Relaxed structures from a DFT study of the reaction SiH2Cl* → SiH2* + Cl* (decomposition of an adsorbed fragment; the group's Cl moves to a surface Si atom that is three or more bonds from its site, and its Si atom bonds to a surface Si atom that is two bonds from its site) at the two atoms of one dimer (Si-SiH2Cl and Si-Cl) on otherwise clean Si(001)-2×1, strained by +1.5% in its plane

They can include metastable forms and reference structures, such as a clean host or a free molecule. Learned potentials proposed many of the starting structures, and made any amorphous part.

A slab (Cl2H34Si113), relaxed in r2SCAN+rVV10 with the first 64 atoms held:
149
Lattice="15.6054 0 0 0 15.6054 0 0 0 25" pbc="T T F"
H 1.951 0.807 6
H 5.852 0.807 6
H 9.753 0.807 6
H 13.655 0.807 6
H 1.951 3.094 6
H 5.852 3.094 6
H 9.753 3.094 6
H 13.655 3.094 6
H 1.951 4.708 6
H 5.852 4.708 6
H 9.753 4.708 6
H 13.655 4.708 6
H 1.951 6.996 6
H 5.852 6.996 6
H 9.753 6.996 6
H 13.655 6.996 6
H 1.951 8.61 6
H 5.852 8.61 6
H 9.753 8.61 6
H 13.655 8.61 6
H 1.951 10.897 6
H 5.852 10.897 6
H 9.753 10.897 6
H 13.655 10.897 6
H 1.951 12.511 6
H 5.852 12.511 6
H 9.753 12.511 6
H 13.655 12.511 6
H 1.951 14.798 6
H 5.852 14.798 6
H 9.753 14.798 6
H 13.655 14.798 6
Si 1.951 1.951 6.955
Si 5.852 1.951 6.955
Si 9.753 1.951 6.955
Si 13.655 1.951 6.955
Si 1.951 5.852 6.955
Si 5.852 5.852 6.955
Si 9.753 5.852 6.955
Si 13.655 5.852 6.955
Si 1.951 9.753 6.955
Si 5.852 9.753 6.955
Si 9.753 9.753 6.955
Si 13.655 9.753 6.955
Si 1.951 13.655 6.955
Si 5.852 13.655 6.955
Si 9.753 13.655 6.955
Si 13.655 13.655 6.955
Si 0 1.951 8.3
Si 3.901 1.951 8.3
Si 7.803 1.951 8.3
Si 11.704 1.951 8.3
Si 0 5.852 8.3
Si 3.901 5.852 8.3
Si 7.803 5.852 8.3
Si 11.704 5.852 8.3
Si 0 9.753 8.3
Si 3.901 9.753 8.3
Si 7.803 9.753 8.3
Si 11.704 9.753 8.3
Si 0 13.655 8.3
Si 3.901 13.655 8.3
Si 7.803 13.655 8.3
Si 11.704 13.655 8.3
Si 3.964 0 9.638
Si 7.789 -0.001 9.645
Si 11.767 -0.001 9.639
Si 15.589 0 9.646
Si 3.919 3.901 9.646
Si 7.748 3.903 9.648
Si 11.716 3.901 9.648
Si 15.545 3.9 9.638
Si 3.961 7.802 9.637
Si 7.775 7.803 9.635
Si 11.762 7.802 9.636
Si 15.591 7.803 9.644
Si 3.919 11.705 9.643
Si 7.747 11.703 9.645
Si 11.722 11.707 9.643
Si 15.547 11.706 9.637
Si 1.985 0.001 10.88
Si 1.918 3.901 10.881
Si 9.727 3.908 10.905
Si 1.983 7.803 10.882
Si 9.772 7.8 10.862
Si 1.92 11.704 10.879
Si 9.732 11.705 10.891
Si 9.789 15.602 10.881
Si 5.878 -0.001 11.087
Si 13.68 0 11.093
Si 5.826 3.903 11.092
Si 13.629 3.895 11.084
Si 5.87 7.802 11.086
Si 13.678 7.803 11.082
Si 5.826 11.704 11.089
Si 13.632 11.712 11.082
Si 9.757 1.943 12.196
Si 1.949 1.951 12.188
Si 1.949 5.852 12.189
Si 9.718 5.872 12.191
Si 9.731 9.741 12.164
Si 1.951 9.755 12.189
Si 1.95 13.655 12.186
Si 9.756 13.657 12.199
Si 5.846 1.948 12.486
Si 13.652 1.949 12.493
Si 13.666 5.85 12.472
Si 5.849 5.853 12.489
Si 5.851 9.753 12.481
Si 13.67 9.759 12.47
Si 5.847 13.656 12.486
Si 13.654 13.654 12.494
Si 3.781 1.849 13.718
Si 11.587 1.833 13.728
Si 7.913 2.034 13.712
Si 0.116 2.051 13.717
Si 0.117 5.748 13.718
Si 7.917 5.812 13.713
Si 11.587 5.889 13.673
Si 3.783 5.954 13.716
Si 3.787 9.652 13.714
Si 11.587 9.723 13.663
Si 7.933 9.799 13.674
Si 0.12 9.861 13.717
Si 0.12 13.549 13.716
Si 7.912 13.557 13.719
Si 3.781 13.758 13.716
Si 11.589 13.767 13.734
Si 0.995 -0.001 14.444
Si 2.904 3.903 14.447
Si 10.668 3.87 14.429
Si 0.992 7.803 14.444
Si 2.9 11.703 14.44
Si 10.662 11.735 14.433
Si 8.799 15.598 14.458
Si 8.468 7.817 14.863
Si 10.878 7.809 14.878
Si 3.223 0.001 15.13
Si 11.03 -0.001 15.148
Si 0.673 3.899 15.129
Si 8.46 3.915 15.062
Si 3.221 7.804 15.124
Si 0.672 11.705 15.141
Si 8.445 11.672 15.076
Cl 11.633 7.817 16.815
H 6.285 8.815 16.879
Si 7.57 8.082 17.01
Cl 7.153 6.256 17.875
H 8.48 8.827 17.91

A slab (Cl2H34Si113), relaxed in r2SCAN+rVV10 with the first 64 atoms held:
149
Lattice="15.6054 0 0 0 15.6054 0 0 0 25" pbc="T T F"
H 1.951 0.807 6
H 5.852 0.807 6
H 9.753 0.807 6
H 13.655 0.807 6
H 1.951 3.094 6
H 5.852 3.094 6
H 9.753 3.094 6
H 13.655 3.094 6
H 1.951 4.708 6
H 5.852 4.708 6
H 9.753 4.708 6
H 13.655 4.708 6
H 1.951 6.996 6
H 5.852 6.996 6
H 9.753 6.996 6
H 13.655 6.996 6
H 1.951 8.61 6
H 5.852 8.61 6
H 9.753 8.61 6
H 13.655 8.61 6
H 1.951 10.897 6
H 5.852 10.897 6
H 9.753 10.897 6
H 13.655 10.897 6
H 1.951 12.511 6
H 5.852 12.511 6
H 9.753 12.511 6
H 13.655 12.511 6
H 1.951 14.798 6
H 5.852 14.798 6
H 9.753 14.798 6
H 13.655 14.798 6
Si 1.951 1.951 6.955
Si 5.852 1.951 6.955
Si 9.753 1.951 6.955
Si 13.655 1.951 6.955
Si 1.951 5.852 6.955
Si 5.852 5.852 6.955
Si 9.753 5.852 6.955
Si 13.655 5.852 6.955
Si 1.951 9.753 6.955
Si 5.852 9.753 6.955
Si 9.753 9.753 6.955
Si 13.655 9.753 6.955
Si 1.951 13.655 6.955
Si 5.852 13.655 6.955
Si 9.753 13.655 6.955
Si 13.655 13.655 6.955
Si 0 1.951 8.3
Si 3.901 1.951 8.3
Si 7.803 1.951 8.3
Si 11.704 1.951 8.3
Si 0 5.852 8.3
Si 3.901 5.852 8.3
Si 7.803 5.852 8.3
Si 11.704 5.852 8.3
Si 0 9.753 8.3
Si 3.901 9.753 8.3
Si 7.803 9.753 8.3
Si 11.704 9.753 8.3
Si 0 13.655 8.3
Si 3.901 13.655 8.3
Si 7.803 13.655 8.3
Si 11.704 13.655 8.3
Si 15.555 3.904 9.644
Si 3.938 7.794 9.625
Si 7.775 7.798 9.626
Si 11.772 7.791 9.621
Si 15.581 7.8 9.635
Si 3.918 11.711 9.636
Si 7.768 11.71 9.636
Si 11.753 11.718 9.621
Si 15.571 11.705 9.639
Si 3.962 15.603 9.645
Si 15.578 -0.001 9.651
Si 3.926 3.904 9.656
Si 7.757 3.904 9.653
Si 11.703 3.909 9.66
Si 7.782 15.601 9.656
Si 11.724 15.595 9.668
Si 9.784 7.773 10.832
Si 1.977 0.001 10.881
Si 1.928 3.903 10.902
Si 9.717 3.93 10.944
Si 1.963 7.802 10.877
Si 1.938 11.701 10.903
Si 9.773 11.739 10.852
Si 5.85 7.779 11.046
Si 9.743 15.572 10.955
Si 5.844 3.902 11.102
Si 13.628 3.905 11.079
Si 13.676 7.8 11.075
Si 5.832 11.728 11.053
Si 13.655 11.711 11.065
Si 5.876 15.601 11.106
Si 13.656 15.6 11.097
Si 9.842 9.75 12.023
Si 1.95 1.945 12.199
Si 9.707 1.95 12.222
Si 1.913 5.867 12.194
Si 9.689 5.907 12.249
Si 1.941 9.736 12.196
Si 1.954 13.661 12.195
Si 9.713 13.604 12.282
Si 5.843 9.752 12.366
Si 13.69 9.761 12.444
Si 5.846 1.951 12.505
Si 13.654 1.958 12.479
Si 5.873 5.863 12.496
Si 13.65 5.853 12.477
Si 5.847 13.641 12.511
Si 13.657 13.642 12.49
Si 7.978 9.742 13.37
Si 11.61 9.758 13.591
Si 3.779 1.834 13.733
Si 11.584 1.931 13.701
Si 0.107 2.041 13.716
Si 7.902 2.022 13.747
Si 0.101 5.791 13.712
Si 3.787 5.879 13.664
Si 11.58 5.924 13.703
Si 3.823 9.721 13.667
Si 0.122 9.82 13.7
Si 0.116 13.559 13.715
Si 11.596 13.611 13.736
Si 3.78 13.773 13.728
Si 7.896 5.898 13.825
Si 7.874 13.535 13.819
Si 0.997 -0.001 14.443
Si 2.863 3.868 14.431
Si 2.884 11.732 14.423
Si 10.627 3.93 14.463
Si 8.57 15.59 14.738
Si 0.704 7.807 14.759
Si 10.903 7.889 14.84
Si 10.919 11.63 14.809
Si 10.87 15.581 14.784
Si 3.089 7.801 14.857
Si 8.499 8.006 14.873
Si 8.533 11.464 14.889
Si 0.647 3.911 15.087
Si 8.422 3.934 15.08
Si 0.669 11.691 15.083
Si 3.222 0 15.157
H 6.32 9.759 16.335
Si 7.81 9.735 16.404
Cl 3.811 7.78 16.806
Cl 11.662 7.951 16.778
H 8.222 9.729 17.836

A slab (Cl2H34Si113), relaxed in r2SCAN+rVV10 with the first 64 atoms held:
149
Lattice="15.6054 0 0 0 15.6054 0 0 0 25" pbc="T T F"
H 1.951 0.807 6
H 5.852 0.807 6
H 9.753 0.807 6
H 13.655 0.807 6
H 1.951 3.094 6
H 5.852 3.094 6
H 9.753 3.094 6
H 13.655 3.094 6
H 1.951 4.708 6
H 5.852 4.708 6
H 9.753 4.708 6
H 13.655 4.708 6
H 1.951 6.996 6
H 5.852 6.996 6
H 9.753 6.996 6
H 13.655 6.996 6
H 1.951 8.61 6
H 5.852 8.61 6
H 9.753 8.61 6
H 13.655 8.61 6
H 1.951 10.897 6
H 5.852 10.897 6
H 9.753 10.897 6
H 13.655 10.897 6
H 1.951 12.511 6
H 5.852 12.511 6
H 9.753 12.511 6
H 13.655 12.511 6
H 1.951 14.798 6
H 5.852 14.798 6
H 9.753 14.798 6
H 13.655 14.798 6
Si 1.951 1.951 6.955
Si 5.852 1.951 6.955
Si 9.753 1.951 6.955
Si 13.655 1.951 6.955
Si 1.951 5.852 6.955
Si 5.852 5.852 6.955
Si 9.753 5.852 6.955
Si 13.655 5.852 6.955
Si 1.951 9.753 6.955
Si 5.852 9.753 6.955
Si 9.753 9.753 6.955
Si 13.655 9.753 6.955
Si 1.951 13.655 6.955
Si 5.852 13.655 6.955
Si 9.753 13.655 6.955
Si 13.655 13.655 6.955
Si 0 1.951 8.3
Si 3.901 1.951 8.3
Si 7.803 1.951 8.3
Si 11.704 1.951 8.3
Si 0 5.852 8.3
Si 3.901 5.852 8.3
Si 7.803 5.852 8.3
Si 11.704 5.852 8.3
Si 0 9.753 8.3
Si 3.901 9.753 8.3
Si 7.803 9.753 8.3
Si 11.704 9.753 8.3
Si 0 13.655 8.3
Si 3.901 13.655 8.3
Si 7.803 13.655 8.3
Si 11.704 13.655 8.3
Si 3.964 0 9.638
Si 7.79 -0.001 9.645
Si 11.767 -0.001 9.639
Si 15.589 0 9.646
Si 3.919 3.901 9.645
Si 7.748 3.903 9.648
Si 11.716 3.901 9.648
Si 15.545 3.9 9.638
Si 3.961 7.802 9.637
Si 7.775 7.803 9.635
Si 11.762 7.802 9.636
Si 15.591 7.803 9.644
Si 3.919 11.705 9.643
Si 7.747 11.703 9.645
Si 11.722 11.707 9.643
Si 15.547 11.706 9.637
Si 1.985 0.001 10.88
Si 1.918 3.901 10.88
Si 9.727 3.907 10.905
Si 1.983 7.803 10.882
Si 9.772 7.8 10.862
Si 1.919 11.704 10.88
Si 9.732 11.705 10.891
Si 9.789 15.603 10.882
Si 5.879 -0.001 11.087
Si 13.68 0 11.093
Si 5.827 3.903 11.092
Si 13.629 3.895 11.085
Si 5.87 7.802 11.086
Si 13.678 7.803 11.082
Si 5.826 11.704 11.089
Si 13.632 11.712 11.083
Si 9.758 1.943 12.197
Si 1.95 1.951 12.188
Si 1.949 5.851 12.189
Si 9.718 5.872 12.19
Si 9.731 9.741 12.164
Si 1.952 9.754 12.189
Si 1.95 13.655 12.186
Si 9.755 13.657 12.2
Si 5.847 1.948 12.485
Si 13.653 1.949 12.493
Si 13.666 5.85 12.473
Si 5.849 5.853 12.489
Si 5.851 9.753 12.48
Si 13.669 9.758 12.47
Si 5.848 13.656 12.486
Si 13.653 13.655 12.494
Si 3.782 1.849 13.717
Si 11.588 1.831 13.73
Si 7.913 2.033 13.712
Si 0.117 2.051 13.717
Si 0.117 5.747 13.718
Si 7.916 5.813 13.711
Si 11.587 5.889 13.673
Si 3.783 5.954 13.716
Si 3.788 9.651 13.715
Si 11.587 9.723 13.663
Si 7.933 9.799 13.673
Si 0.119 9.857 13.717
Si 0.118 13.552 13.716
Si 7.91 13.558 13.72
Si 3.782 13.757 13.715
Si 11.588 13.769 13.733
Si 0.999 0 14.444
Si 2.905 3.903 14.447
Si 10.672 3.869 14.431
Si 0.995 7.802 14.443
Si 2.905 11.703 14.442
Si 10.663 11.736 14.433
Si 8.802 15.599 14.458
Si 8.467 7.817 14.863
Si 10.877 7.809 14.879
Si 3.227 0 15.128
Si 0.674 3.899 15.13
Si 8.462 3.915 15.055
Si 3.223 7.803 15.127
Si 0.676 11.705 15.129
Si 8.445 11.672 15.074
Si 11.033 -0.001 15.152
Cl 11.633 7.817 16.816
H 6.291 8.856 16.865
Si 7.547 8.075 17.002
Cl 7.046 6.248 17.82
H 8.465 8.767 17.935

A slab (Cl2H34Si113), relaxed in r2SCAN+rVV10 with the first 64 atoms held:
149
Lattice="15.6054 0 0 0 15.6054 0 0 0 25" pbc="T T F"
H 1.951 0.807 6
H 5.852 0.807 6
H 9.753 0.807 6
H 13.655 0.807 6
H 1.951 3.094 6
H 5.852 3.094 6
H 9.753 3.094 6
H 13.655 3.094 6
H 1.951 4.708 6
H 5.852 4.708 6
H 9.753 4.708 6
H 13.655 4.708 6
H 1.951 6.996 6
H 5.852 6.996 6
H 9.753 6.996 6
H 13.655 6.996 6
H 1.951 8.61 6
H 5.852 8.61 6
H 9.753 8.61 6
H 13.655 8.61 6
H 1.951 10.897 6
H 5.852 10.897 6
H 9.753 10.897 6
H 13.655 10.897 6
H 1.951 12.511 6
H 5.852 12.511 6
H 9.753 12.511 6
H 13.655 12.511 6
H 1.951 14.798 6
H 5.852 14.798 6
H 9.753 14.798 6
H 13.655 14.798 6
Si 1.951 1.951 6.955
Si 5.852 1.951 6.955
Si 9.753 1.951 6.955
Si 13.655 1.951 6.955
Si 1.951 5.852 6.955
Si 5.852 5.852 6.955
Si 9.753 5.852 6.955
Si 13.655 5.852 6.955
Si 1.951 9.753 6.955
Si 5.852 9.753 6.955
Si 9.753 9.753 6.955
Si 13.655 9.753 6.955
Si 1.951 13.655 6.955
Si 5.852 13.655 6.955
Si 9.753 13.655 6.955
Si 13.655 13.655 6.955
Si 0 1.951 8.3
Si 3.901 1.951 8.3
Si 7.803 1.951 8.3
Si 11.704 1.951 8.3
Si 0 5.852 8.3
Si 3.901 5.852 8.3
Si 7.803 5.852 8.3
Si 11.704 5.852 8.3
Si 0 9.753 8.3
Si 3.901 9.753 8.3
Si 7.803 9.753 8.3
Si 11.704 9.753 8.3
Si 0 13.655 8.3
Si 3.901 13.655 8.3
Si 7.803 13.655 8.3
Si 11.704 13.655 8.3
Si 3.93 0.004 9.648
Si 7.763 0.005 9.645
Si 15.559 -0.001 9.649
Si 3.929 3.897 9.635
Si 7.77 3.9 9.637
Si 11.766 3.89 9.617
Si 15.578 3.899 9.633
Si 3.942 7.809 9.622
Si 7.769 7.803 9.628
Si 11.764 7.817 9.628
Si 15.586 7.807 9.647
Si 15.559 11.703 9.643
Si 11.717 0.008 9.668
Si 3.935 11.697 9.656
Si 7.773 11.698 9.659
Si 11.724 11.695 9.658
Si 9.784 3.877 10.84
Si 9.769 7.831 10.84
Si 1.943 -0.001 10.898
Si 9.719 0.029 10.935
Si 1.947 3.914 10.891
Si 1.98 7.805 10.885
Si 1.937 11.69 10.893
Si 9.745 11.678 10.94
Si 5.846 7.816 11.05
Si 5.85 0.011 11.086
Si 5.84 3.891 11.064
Si 13.667 3.895 11.063
Si 13.671 7.814 11.084
Si 5.858 11.688 11.108
Si 13.643 11.702 11.091
Si 13.641 15.603 11.105
Si 9.85 5.853 12.039
Si 1.894 1.959 12.193
Si 9.69 2 12.246
Si 1.97 5.862 12.196
Si 1.941 9.744 12.202
Si 1.892 13.646 12.195
Si 9.732 13.659 12.218
Si 9.726 9.706 12.253
Si 13.693 5.847 12.442
Si 5.825 5.86 12.402
Si 5.88 1.962 12.497
Si 13.668 1.965 12.483
Si 5.839 9.722 12.511
Si 13.633 9.756 12.496
Si 13.649 13.644 12.502
Si 5.867 13.662 12.474
Si 7.979 5.846 13.379
Si 11.62 5.855 13.611
Si 0.116 1.984 13.736
Si 3.794 1.972 13.671
Si 11.587 2.015 13.688
Si 0.123 5.765 13.703
Si 3.808 5.978 13.729
Si 3.772 9.619 13.736
Si 0.094 9.842 13.719
Si 11.557 9.78 13.733
Si 0.11 13.628 13.734
Si 3.793 13.636 13.676
Si 11.576 13.563 13.729
Si 7.907 13.756 13.742
Si 7.905 1.983 13.831
Si 7.874 9.609 13.813
Si 2.762 0.003 14.391
Si 2.832 3.97 14.41
Si 0.996 7.805 14.442
Si 2.827 11.638 14.42
Si 10.668 0.001 14.456
Si 8.777 11.685 14.479
Si 10.91 3.969 14.844
Si 10.975 7.762 14.842
Si 8.509 4.102 14.873
Si 8.572 7.556 14.891
Si 0.568 0.002 14.977
Si 8.459 0.031 15.105
Si 0.629 3.899 15.086
Si 0.622 11.715 15.083
Si 10.995 11.679 15.058
Si 3.228 7.795 15.163
Si 7.854 5.837 16.422
H 6.361 5.866 16.382
Cl 11.662 3.954 16.782
Cl 11.72 7.724 16.784
H 8.292 5.829 17.845

A slab (Cl2H34Si113), relaxed in r2SCAN+rVV10 with the first 64 atoms held:
149
Lattice="15.6054 0 0 0 15.6054 0 0 0 25" pbc="T T F"
H 1.951 0.807 6
H 5.852 0.807 6
H 9.753 0.807 6
H 13.655 0.807 6
H 1.951 3.094 6
H 5.852 3.094 6
H 9.753 3.094 6
H 13.655 3.094 6
H 1.951 4.708 6
H 5.852 4.708 6
H 9.753 4.708 6
H 13.655 4.708 6
H 1.951 6.996 6
H 5.852 6.996 6
H 9.753 6.996 6
H 13.655 6.996 6
H 1.951 8.61 6
H 5.852 8.61 6
H 9.753 8.61 6
H 13.655 8.61 6
H 1.951 10.897 6
H 5.852 10.897 6
H 9.753 10.897 6
H 13.655 10.897 6
H 1.951 12.511 6
H 5.852 12.511 6
H 9.753 12.511 6
H 13.655 12.511 6
H 1.951 14.798 6
H 5.852 14.798 6
H 9.753 14.798 6
H 13.655 14.798 6
Si 1.951 1.951 6.955
Si 5.852 1.951 6.955
Si 9.753 1.951 6.955
Si 13.655 1.951 6.955
Si 1.951 5.852 6.955
Si 5.852 5.852 6.955
Si 9.753 5.852 6.955
Si 13.655 5.852 6.955
Si 1.951 9.753 6.955
Si 5.852 9.753 6.955
Si 9.753 9.753 6.955
Si 13.655 9.753 6.955
Si 1.951 13.655 6.955
Si 5.852 13.655 6.955
Si 9.753 13.655 6.955
Si 13.655 13.655 6.955
Si 0 1.951 8.3
Si 3.901 1.951 8.3
Si 7.803 1.951 8.3
Si 11.704 1.951 8.3
Si 0 5.852 8.3
Si 3.901 5.852 8.3
Si 7.803 5.852 8.3
Si 11.704 5.852 8.3
Si 0 9.753 8.3
Si 3.901 9.753 8.3
Si 7.803 9.753 8.3
Si 11.704 9.753 8.3
Si 0 13.655 8.3
Si 3.901 13.655 8.3
Si 7.803 13.655 8.3
Si 11.704 13.655 8.3
Si 3.93 0.003 9.646
Si 15.56 -0.001 9.634
Si 3.931 3.896 9.625
Si 7.756 3.898 9.624
Si 11.771 3.886 9.632
Si 15.596 3.896 9.641
Si 3.905 7.809 9.64
Si 7.739 7.802 9.63
Si 11.752 7.816 9.624
Si 15.567 7.807 9.626
Si 3.946 11.698 9.645
Si 7.771 0.015 9.666
Si 11.729 0.012 9.659
Si 7.775 11.698 9.655
Si 11.735 11.696 9.672
Si 15.577 11.704 9.654
Si 9.762 3.886 10.828
Si 9.75 7.846 10.825
Si 1.973 3.916 10.899
Si 1.92 7.805 10.895
Si 1.968 11.689 10.896
Si 9.742 11.673 10.946
Si 1.932 15.601 10.879
Si 9.755 0.045 10.95
Si 5.846 0.007 11.101
Si 5.838 3.896 11.052
Si 13.687 3.89 11.079
Si 5.817 7.816 11.068
Si 13.663 7.817 11.06
Si 5.866 11.68 11.094
Si 13.664 11.695 11.112
Si 13.651 15.592 11.085
Si 9.811 5.865 12.01
Si 1.949 1.947 12.176
Si 1.972 5.858 12.209
Si 1.949 9.75 12.208
Si 1.947 13.654 12.183
Si 9.776 13.661 12.217
Si 9.718 2.04 12.282
Si 9.724 9.701 12.269
Si 5.781 5.848 12.41
Si 13.754 5.859 12.426
Si 13.701 1.938 12.48
Si 5.814 1.974 12.492
Si 5.806 9.733 12.519
Si 13.679 9.733 12.504
Si 5.814 13.643 12.468
Si 13.664 13.656 12.505
Si 7.945 5.855 13.368
Si 11.654 5.886 13.527
Si 0.147 1.85 13.723
Si 3.762 2.063 13.719
Si 3.767 5.828 13.724
Si 0.15 5.993 13.747
Si 11.591 9.728 13.717
Si 3.736 9.783 13.723
Si 3.768 13.536 13.722
Si 7.88 13.643 13.684
Si 11.585 13.649 13.731
Si 0.132 13.742 13.718
Si 11.656 1.854 13.756
Si 7.834 2.076 13.813
Si 0.129 9.609 13.754
Si 7.851 9.602 13.811
Si 1.003 3.929 14.426
Si 10.836 3.91 14.42
Si 0.999 11.67 14.43
Si 2.914 15.6 14.442
Si 8.818 0.046 14.462
Si 8.829 11.634 14.459
Si 10.951 7.722 14.836
Si 8.519 4.121 14.874
Si 8.553 7.552 14.882
Si 3.11 7.805 14.884
Si 11.04 11.678 14.941
Si 11.036 15.576 15.032
Si 3.229 3.934 15.087
Si 3.224 11.672 15.101
Si 0.689 15.596 15.123
Si 0.679 7.799 15.23
Si 7.909 5.846 16.444
H 6.421 5.782 16.455
Cl 11.692 7.569 16.774
Cl 4.054 7.828 16.756
H 8.426 5.818 17.839

A slab (Cl2H34Si113), relaxed in r2SCAN+rVV10 with the first 64 atoms held:
149
Lattice="15.6054 0 0 0 15.6054 0 0 0 25" pbc="T T F"
H 1.951 0.807 6
H 5.852 0.807 6
H 9.753 0.807 6
H 13.655 0.807 6
H 1.951 3.094 6
H 5.852 3.094 6
H 9.753 3.094 6
H 13.655 3.094 6
H 1.951 4.708 6
H 5.852 4.708 6
H 9.753 4.708 6
H 13.655 4.708 6
H 1.951 6.996 6
H 5.852 6.996 6
H 9.753 6.996 6
H 13.655 6.996 6
H 1.951 8.61 6
H 5.852 8.61 6
H 9.753 8.61 6
H 13.655 8.61 6
H 1.951 10.897 6
H 5.852 10.897 6
H 9.753 10.897 6
H 13.655 10.897 6
H 1.951 12.511 6
H 5.852 12.511 6
H 9.753 12.511 6
H 13.655 12.511 6
H 1.951 14.798 6
H 5.852 14.798 6
H 9.753 14.798 6
H 13.655 14.798 6
Si 1.951 1.951 6.955
Si 5.852 1.951 6.955
Si 9.753 1.951 6.955
Si 13.655 1.951 6.955
Si 1.951 5.852 6.955
Si 5.852 5.852 6.955
Si 9.753 5.852 6.955
Si 13.655 5.852 6.955
Si 1.951 9.753 6.955
Si 5.852 9.753 6.955
Si 9.753 9.753 6.955
Si 13.655 9.753 6.955
Si 1.951 13.655 6.955
Si 5.852 13.655 6.955
Si 9.753 13.655 6.955
Si 13.655 13.655 6.955
Si 0 1.951 8.3
Si 3.901 1.951 8.3
Si 7.803 1.951 8.3
Si 11.704 1.951 8.3
Si 0 5.852 8.3
Si 3.901 5.852 8.3
Si 7.803 5.852 8.3
Si 11.704 5.852 8.3
Si 0 9.753 8.3
Si 3.901 9.753 8.3
Si 7.803 9.753 8.3
Si 11.704 9.753 8.3
Si 0 13.655 8.3
Si 3.901 13.655 8.3
Si 7.803 13.655 8.3
Si 11.704 13.655 8.3
Si 3.959 0.002 9.641
Si 3.922 3.893 9.635
Si 7.754 3.896 9.635
Si 11.754 3.889 9.616
Si 15.569 3.897 9.623
Si 3.943 7.81 9.619
Si 7.77 7.804 9.626
Si 11.768 7.816 9.631
Si 15.59 7.807 9.641
Si 15.548 11.703 9.637
Si 7.78 0.009 9.656
Si 11.72 0.009 9.678
Si 3.932 11.701 9.659
Si 7.767 11.702 9.666
Si 11.716 11.695 9.658
Si 15.578 15.604 9.651
Si 9.768 3.873 10.836
Si 9.774 7.86 10.845
Si 1.932 3.9 10.879
Si 1.979 7.808 10.88
Si 1.921 11.706 10.881
Si 9.741 11.687 10.946
Si 1.977 15.599 10.881
Si 9.736 0.017 10.975
Si 5.846 7.825 11.044
Si 5.826 3.877 11.074
Si 13.661 3.892 11.051
Si 13.684 7.824 11.08
Si 5.848 11.699 11.119
Si 13.637 11.697 11.084
Si 5.869 15.604 11.097
Si 13.659 15.587 11.102
Si 9.814 5.86 12.012
Si 1.952 1.949 12.182
Si 1.963 5.853 12.182
Si 1.944 9.756 12.193
Si 1.949 13.653 12.196
Si 9.685 2.023 12.286
Si 9.724 9.725 12.263
Si 9.729 13.644 12.266
Si 13.725 5.843 12.42
Si 5.807 5.864 12.384
Si 5.845 1.946 12.512
Si 13.697 1.958 12.463
Si 5.853 9.726 12.507
Si 13.637 9.76 12.501
Si 13.645 13.632 12.503
Si 5.858 13.662 12.51
Si 7.951 5.866 13.373
Si 11.641 5.893 13.553
Si 3.773 1.839 13.717
Si 11.657 1.929 13.733
Si 0.135 2.057 13.719
Si 0.139 5.751 13.711
Si 3.797 5.958 13.709
Si 3.779 9.648 13.714
Si 11.563 9.799 13.73
Si 0.107 9.864 13.721
Si 0.113 13.539 13.721
Si 3.783 13.758 13.721
Si 7.866 1.955 13.834
Si 7.892 9.681 13.796
Si 11.591 13.497 13.756
Si 7.91 13.668 13.754
Si 2.912 3.903 14.431
Si 10.76 3.937 14.432
Si 1 7.813 14.437
Si 0.991 15.594 14.441
Si 2.911 11.704 14.452
Si 10.676 15.538 14.478
Si 10.952 7.766 14.815
Si 8.436 4.091 14.866
Si 8.549 7.598 14.857
Si 8.564 11.677 14.918
Si 8.456 15.6 15.039
Si 0.685 3.907 15.135
Si 3.228 7.801 15.13
Si 10.981 11.649 15.105
Si 0.68 11.701 15.142
Si 3.214 15.602 15.135
H 6.404 5.861 16.417
Si 7.896 5.884 16.408
Cl 11.714 7.595 16.749
Cl 7.7 11.682 16.819
H 8.386 5.853 17.814
